Relaxed crystal structures

La2Hf2O7 (Cmc21), relaxed in r2SCAN:
{"group": "Cmc2_1", "cell": {"a": 4.075, "b": 27.327, "c": 5.749}, "sites": [["La", "4a", 0, 0.0573, 0], ["La", "4a", 0, 0.2151, 0.433], ["Hf", "4a", 0, 0.3419, 0.4518], ["Hf", "4a", 0, 0.4461, 0.9676], ["O", "4a", 0, 0.0425, 0.4462], ["O", "4a", 0, 0.1495, 0.9498], ["O", "4a", 0, 0.2843, 0.6802], ["O", "4a", 0, 0.291, 0.1893], ["O", "4a", 0, 0.39, 0.7403], ["O", "4a", 0, 0.4104, 0.2733], ["O", "4a", 0, 0.4866, 0.6436]]}

Sr2Nb2O7 (Cmc21), relaxed in HSEsol:
{"group": "Cmc2_1", "cell": {"a": 3.924, "b": 26.771, "c": 5.657}, "sites": [["Sr", "4a", 0, 0.0519, 0], ["Sr", "4a", 0, 0.2104, 0.447], ["Nb", "4a", 0, 0.3392, 0.4751], ["Nb", "4a", 0, 0.4431, 0.9982], ["O", "4a", 0, 0.0477, 0.5213], ["O", "4a", 0, 0.1501, 0.0034], ["O", "4a", 0, 0.2875, 0.6923], ["O", "4a", 0, 0.299, 0.2173], ["O", "4a", 0, 0.3924, 0.7833], ["O", "4a", 0, 0.4065, 0.2951], ["O", "4a", 0, 0.4939, 0.7491]]}

La2Zr2O7 (Cmc21), relaxed in r2SCAN:
{"group": "Cmc2_1", "cell": {"a": 4.087, "b": 27.547, "c": 5.787}, "sites": [["La", "4a", 0, 0.0566, 0.0583], ["La", "4a", 0, 0.2161, 0.5], ["Zr", "4a", 0, 0.3423, 0.5119], ["Zr", "4a", 0, 0.4461, 1.0263], ["O", "4a", 0, 0.0414, 0.4973], ["O", "4a", 0, 0.1483, 0.9981], ["O", "4a", 0, 0.2848, 0.7433], ["O", "4a", 0, 0.2897, 0.2535], ["O", "4a", 0, 0.39, 0.7993], ["O", "4a", 0, 0.4114, 0.3333], ["O", "4a", 0, 0.486, 0.6957]]}

CaW2O7 (Cmc21), relaxed in r2SCAN:
{"group": "Cmc2_1", "cell": {"a": 3.792, "b": 25.627, "c": 5.437}, "sites": [["Ca", "4a", 0, 0.2122, 0.4529], ["W", "4a", 0, 0.344, 0.5], ["W", "4a", 0, 0.4468, 1.0089], ["O", "4a", 0, 0.0519, 0.5463], ["O", "4a", 0, 0.1546, 1.0471], ["O", "4a", 0, 0.284, 0.7125], ["O", "4a", 0, 0.3028, 0.2321], ["O", "4a", 0, 0.3862, 0.8384], ["O", "4a", 0, 0.4057, 0.33], ["O", "4a", 0, 0.4913, 0.7553]]}
